Relaxed crystal structures

SrHgSn (P63mc), relaxed in r2SCANh:
{"group": "P6_3mc", "cell": {"a": 4.941, "c": 8.209}, "sites": [["Sr", "2a", 0, 0, 0], ["Hg", "2b", "1/3", "2/3", 0.2033], ["Sn", "2b", "1/3", "2/3", 0.7864]]}

SrHg3Bi (I4mm), relaxed in r2SCAN:
{"group": "I4mm", "cell": {"a": 4.825, "c": 12.94}, "sites": [["Sr", "2a", 0, 0, 0], ["Hg", "4b", 0, 0.5, 0.225], ["Hg", "2a", 0, 0, 0.6042], ["Bi", "2a", 0, 0, 0.3827]]}

SrHg3Pb (I4mm), relaxed in r2SCAN:
{"group": "I4mm", "cell": {"a": 4.892, "c": 12.292}, "sites": [["Sr", "2a", 0, 0, 0], ["Hg", "4b", 0, 0.5, 0.2297], ["Hg", "2a", 0, 0, 0.6036], ["Pb", "2a", 0, 0, 0.3712]]}

Sr2Hg3Pb (P3m1), relaxed in r2SCAN:
{"group": "P3m1", "cell": {"a": 5.042, "c": 8.128}, "sites": [["Sr", "1a", 0, 0, 0], ["Sr", "1a", 0, 0, 0.5246], ["Hg", "1b", "1/3", "2/3", 0.2115], ["Pb", "1c", "2/3", "1/3", 0.2943], ["Hg", "1c", "2/3", "1/3", 0.7477], ["Hg", "1b", "1/3", "2/3", 0.7724]]}

SrHg3Bi (Cm), relaxed in r2SCAN:
{"group": "Cm", "cell": {"a": 13.541, "b": 4.78, "c": 4.892, "beta": 108.71}, "sites": [["Sr", "2a", 0, 0, 0], ["Hg", "2a", 0.2325, 0.5, 0.1655], ["Hg", "2a", 0.2278, 0, 0.7572], ["Hg", "2a", 0.6106, 0, 0.5352], ["Bi", "2a", 0.3881, 0, 0.4217]]}

SrHg3Bi (P1), no spin, relaxed in r2SCAN:
{"group": "P1", "cell": {"a": 6.713, "b": 6.887, "c": 7.171, "alpha": 89.92, "beta": 64.09, "gamma": 91.32}, "sites": [["Sr", "1a", 0, 0, 0], ["Sr", "1a", 0.4398, 0.4963, 0.043], ["Hg", "1a", 0.448, 0.2807, 0.5921], ["Hg", "1a", 0.0337, 0.7613, 0.4141], ["Hg", "1a", 0.9974, 0.2139, 0.4936], ["Hg", "1a", 0.5183, 0.7329, 0.463], ["Hg", "1a", 0.8458, 0.4356, 0.2504], ["Hg", "1a", 0.4364, 0.0574, 0.2572], ["Bi", "1a", 0.5836, 0.9749, 0.8125], ["Bi", "1a", 0.0412, 0.5193, 0.8069]]}

SrHg3Bi (P1), relaxed in r2SCAN:
{"group": "P1", "cell": {"a": 6.715, "b": 6.884, "c": 7.165, "alpha": 89.87, "beta": 64.21, "gamma": 91.38}, "sites": [["Sr", "1a", 0, 0, 0], ["Sr", "1a", 0.4417, 0.4963, 0.0431], ["Hg", "1a", 0.4494, 0.2827, 0.5911], ["Hg", "1a", 0.0358, 0.7613, 0.4144], ["Hg", "1a", 0.9985, 0.2123, 0.4958], ["Hg", "1a", 0.5226, 0.7326, 0.4613], ["Hg", "1a", 0.8501, 0.4345, 0.2506], ["Hg", "1a", 0.4374, 0.0572, 0.2576], ["Bi", "1a", 0.583, 0.9757, 0.813], ["Bi", "1a", 0.0423, 0.5196, 0.8074]]}

SrHgBi (P63mc), relaxed in HSE06:
{"group": "P6_3mc", "cell": {"a": 4.96, "c": 9.39}, "sites": [["Sr", "2a", 0, 0, 0], ["Hg", "2b", "1/3", "2/3", 0.1758], ["Bi", "2b", "1/3", "2/3", 0.7898]]}

SrHgBi (P3m1), no spin, relaxed in r2SCAN:
{"group": "P3m1", "cell": {"a": 4.912, "c": 4.724}, "sites": [["Sr", "1a", 0, 0, 0], ["Hg", "1b", "1/3", "2/3", 0.344], ["Bi", "1c", "2/3", "1/3", 0.5633]]}

Sr2Hg2PbBi (P3m1), relaxed in HSE06:
{"group": "P3m1", "cell": {"a": 5.159, "c": 8.23}, "sites": [["Sr", "1a", 0, 0, 0], ["Sr", "1a", 0, 0, 0.4991], ["Hg", "1b", "1/3", "2/3", 0.2243], ["Pb", "1c", "2/3", "1/3", 0.2755], ["Hg", "1c", "2/3", "1/3", 0.6762], ["Bi", "1b", "1/3", "2/3", 0.7769]]}

Sr2Hg2PbBi (P3m1), no spin, relaxed in r2SCAN:
{"group": "P3m1", "cell": {"a": 5.025, "c": 8.851}, "sites": [["Sr", "1a", 0, 0, 0], ["Sr", "1a", 0, 0, 0.4972], ["Hg", "1b", "1/3", "2/3", 0.2021], ["Pb", "1c", "2/3", "1/3", 0.2755], ["Hg", "1c", "2/3", "1/3", 0.662], ["Bi", "1b", "1/3", "2/3", 0.7831]]}

Sr2Hg2PbBi (P3m1), relaxed in HSE06:
{"group": "P3m1", "cell": {"a": 4.967, "c": 9.13}, "sites": [["Sr", "1a", 0, 0, 0], ["Sr", "1a", 0, 0, 0.4912], ["Hg", "1b", "1/3", "2/3", 0.3016], ["Pb", "1c", "2/3", "1/3", 0.2185], ["Hg", "1b", "1/3", "2/3", 0.6605], ["Bi", "1c", "2/3", "1/3", 0.7794]]}

Sr3Hg3Pb2Bi (P3m1), relaxed in r2SCAN:
{"group": "P3m1", "cell": {"a": 5.007, "c": 13.165}, "sites": [["Sr", "1a", 0, 0, 0], ["Sr", "1a", 0, 0, 0.3323], ["Sr", "1a", 0, 0, 0.6567], ["Hg", "1c", "2/3", "1/3", 0.1323], ["Pb", "1b", "1/3", "2/3", 0.1919], ["Hg", "1b", "1/3", "2/3", 0.4556], ["Pb", "1c", "2/3", "1/3", 0.5135], ["Hg", "1c", "2/3", "1/3", 0.7675], ["Bi", "1b", "1/3", "2/3", 0.8461]]}
